Relaxed crystal structures

WPt2 (Cmcm), relaxed in r2SCAN:
{"group": "Cmcm", "cell": {"a": 8.317, "b": 4.836, "c": 4.538}, "sites": [["W", "4c", 0, 0.1797, 0.25], ["Pt", "8g", 0.1643, 0.6771, 0.25]]}

WPt2 (Cmcm), relaxed in r2SCAN:
{"group": "Cmcm", "cell": {"a": 8.296, "b": 4.837, "c": 9.089}, "sites": [["W", "4a", 0, 0, 0], ["W", "4c", 0, 0.3434, 0.25], ["Pt", "8e", 0.3362, 0, 0], ["Pt", "8g", 0.3357, 0.3428, 0.25]]}
